Relaxed structures from a DFT study of dicobalt hexacarbonyl tert-butylacetylene adsorbed on a free monolayer of MoS2, with one top S in 16 missing

They can include metastable forms and reference structures, such as a clean host or a free molecule. Learned potentials proposed many of the starting structures, and made any amorphous part.

A slab (C12Co2H10Mo16O6S31), relaxed in r2SCAN+rVV10 with the first atom held:
77
Lattice="12.6927 0 0 -6.3464 10.9922 0 0 0 27" pbc="T T F"
S 1.587 0.916 5.052
S 6.326 9.173 5.006
S 4.747 0.933 5.107
S 7.911 0.933 5.109
S 11.069 0.914 5.058
S -0.019 3.68 5.084
S 3.167 3.678 5.1
S 6.328 3.677 5.111
S 9.49 3.673 5.103
S -1.608 6.428 5.087
S 1.57 6.429 5.086
S 4.764 6.423 5.063
S 7.892 6.421 5.064
S -3.196 9.194 5.057
S -0.018 9.187 5.1
S 3.16 9.197 5.061
Mo -0.018 1.816 6.609
Mo 3.152 1.838 6.649
Mo -1.61 4.592 6.644
Mo 1.573 4.593 6.643
Mo -0.019 7.348 6.643
Mo -3.219 7.359 6.618
Mo 3.182 7.359 6.618
Mo 6.328 7.4 6.579
Mo -4.825 10.064 6.568
Mo 4.79 10.063 6.575
Mo 6.328 1.847 6.667
Mo 9.506 1.835 6.655
Mo 4.75 4.606 6.657
Mo 7.908 4.604 6.657
Mo -1.618 10.093 6.652
Mo 1.579 10.093 6.654
S 1.523 0.859 8.155
S 4.73 0.925 8.217
S 7.922 0.926 8.217
S 11.138 0.858 8.168
S -0.018 3.654 8.182
S 3.151 3.681 8.209
S 6.328 3.688 8.219
S 9.506 3.68 8.21
S -1.624 6.438 8.183
S 1.585 6.438 8.182
S 4.782 6.507 8.172
S 7.876 6.504 8.175
S -3.281 9.175 8.166
S -0.02 9.171 8.208
S 3.24 9.173 8.172
H 6.341 9.292 9.688
H 0.202 1.301 10.633
H -3.85 10.972 10.695
C 6.315 9.257 10.768
O 9.553 0.404 11.188
O 6.016 5.384 11.193
O 3.141 7.012 11.18
O -2.952 7.678 11.208
C 6.398 6.407 11.532
C -4.035 7.827 11.546
C 3.82 7.866 11.519
C 3.883 10.539 11.531
C 0.304 1.394 11.716
C 2.482 0.147 11.774
H 0.863 2.308 11.93
C 6.687 9.928 11.869
H 2.977 1.099 11.98
H -0.691 1.496 12.15
Co 7 7.994 12.08
Co 4.87 9.199 12.07
C 1.043 0.185 12.313
H -3.289 10.346 12.254
C 1.075 0.314 13.834
C 7.223 7.834 13.841
C 4.605 9.306 13.829
H 1.598 1.229 14.117
H 0.066 0.361 14.246
H -4.749 10.464 14.29
O 7.367 7.726 14.969
O 4.432 9.371 14.956

A slab (C12Co2H10Mo16O6S31), relaxed in r2SCAN+rVV10 with the first atom held:
77
Lattice="12.6927 0 0 -6.3464 10.9922 0 0 0 27" pbc="T T F"
S 1.587 0.916 5.052
S 6.328 9.172 5.006
S 4.749 0.932 5.108
S 7.913 0.932 5.111
S 11.071 0.913 5.059
S -0.017 3.68 5.084
S 3.169 3.677 5.101
S 6.33 3.676 5.112
S 9.492 3.672 5.103
S -1.606 6.427 5.087
S 1.573 6.428 5.087
S 4.766 6.422 5.064
S 7.894 6.42 5.064
S -3.194 9.194 5.057
S -0.016 9.186 5.101
S 3.162 9.196 5.063
Mo -0.017 1.816 6.609
Mo 3.153 1.837 6.649
Mo -1.608 4.591 6.644
Mo 1.575 4.592 6.643
Mo -0.017 7.348 6.643
Mo -3.217 7.357 6.618
Mo 3.184 7.359 6.619
Mo 6.33 7.399 6.579
Mo -4.824 10.063 6.568
Mo 4.792 10.063 6.576
Mo 6.33 1.846 6.669
Mo 9.508 1.835 6.656
Mo 4.751 4.606 6.658
Mo 7.91 4.603 6.658
Mo -1.616 10.092 6.653
Mo 1.581 10.092 6.655
S 1.525 0.859 8.155
S 4.731 0.925 8.218
S 7.925 0.925 8.22
S 11.141 0.858 8.168
S -0.016 3.654 8.182
S 3.153 3.68 8.209
S 6.33 3.687 8.22
S 9.508 3.679 8.211
S -1.622 6.437 8.183
S 1.587 6.437 8.183
S 4.784 6.506 8.173
S 7.878 6.502 8.175
S -3.279 9.173 8.167
S -0.018 9.17 8.209
S 3.242 9.173 8.174
H 6.385 9.278 9.69
H 0.281 1.291 10.672
H -3.789 10.925 10.654
C 6.363 9.242 10.77
O 9.655 0.466 11.205
O 5.966 5.375 11.195
O 3.136 7.081 11.185
O -2.944 7.581 11.193
C 6.375 6.388 11.531
C -4.022 7.753 11.536
C 3.837 7.916 11.525
C 3.966 10.585 11.543
C 2.574 0.079 11.735
C 0.42 1.369 11.752
H 3.095 1.017 11.945
C 6.759 9.9 11.87
H 1.006 2.268 11.958
Co 7.019 7.959 12.076
Co 4.923 9.221 12.077
H -0.558 1.487 12.219
H -3.201 10.258 12.185
C 1.151 0.137 12.312
C 1.225 0.245 13.833
C 7.243 7.789 13.837
C 4.668 9.334 13.837
H 1.759 1.155 14.115
H 0.228 0.29 14.274
H -4.591 10.387 14.264
O 7.386 7.675 14.964
O 4.5 9.404 14.965

A slab (C12Co2H10Mo16O6S31), relaxed in r2SCAN+rVV10 with the first atom held:
77
Lattice="12.6927 0 0 -6.3464 10.9922 0 0 0 27" pbc="T T F"
S 1.587 0.916 5.052
S -3.19 9.196 5.048
S 6.33 9.173 5.002
S 4.751 0.934 5.104
S 7.918 0.932 5.108
S 11.075 0.914 5.06
S -0.014 3.676 5.083
S 3.17 3.673 5.097
S 6.333 3.674 5.107
S 9.495 3.672 5.099
S -1.599 6.425 5.08
S 1.576 6.427 5.083
S 4.768 6.42 5.059
S 7.895 6.418 5.055
S -0.008 9.186 5.096
S 3.167 9.196 5.06
Mo -0.014 1.815 6.613
Mo 3.154 1.834 6.648
Mo -1.605 4.591 6.64
Mo 1.578 4.591 6.639
Mo -0.013 7.348 6.639
Mo -3.213 7.357 6.605
Mo 3.188 7.357 6.616
Mo 6.333 7.398 6.572
Mo -4.82 10.063 6.563
Mo -1.61 10.092 6.645
Mo 4.795 10.062 6.575
Mo 6.333 1.846 6.665
Mo 9.51 1.836 6.654
Mo 4.753 4.603 6.651
Mo 7.912 4.604 6.652
Mo 1.587 10.092 6.654
S 1.528 0.853 8.162
S 4.735 0.923 8.213
S 7.927 0.926 8.216
S 11.14 0.859 8.171
S -0.014 3.657 8.179
S 3.155 3.678 8.204
S 6.332 3.688 8.215
S 9.509 3.682 8.207
S -1.621 6.439 8.178
S 1.591 6.436 8.179
S 4.788 6.501 8.17
S 7.883 6.507 8.164
S -3.271 9.171 8.151
S -0.014 9.17 8.205
S 3.249 9.17 8.169
H 6.477 9.175 9.685
H -3.495 7.87 10.665
H -3.52 10.518 10.651
C 6.436 9.175 10.765
O 0.372 1.946 11.194
O 6.794 5.417 11.201
O 2.937 7.484 11.183
O 2.902 10.791 11.185
C -0.025 0.928 11.534
C 6.377 6.428 11.538
C 4.012 7.668 11.523
C 3.982 10.631 11.524
C -3.361 7.946 11.745
C -3.384 10.456 11.733
C 7.204 9.183 11.865
H -2.312 10.43 11.943
H -2.29 7.995 11.956
Co 5.687 7.944 12.072
Co 5.662 10.391 12.071
H 2.55 0.367 12.184
H -3.757 7.041 12.208
C -4.055 9.198 12.307
C 5.657 7.668 13.833
C -3.926 9.206 13.829
C 5.627 10.67 13.832
H -2.872 9.212 14.112
H -4.387 8.32 14.268
H -4.397 10.09 14.26
O 5.634 7.488 14.96
O 5.601 10.852 14.959
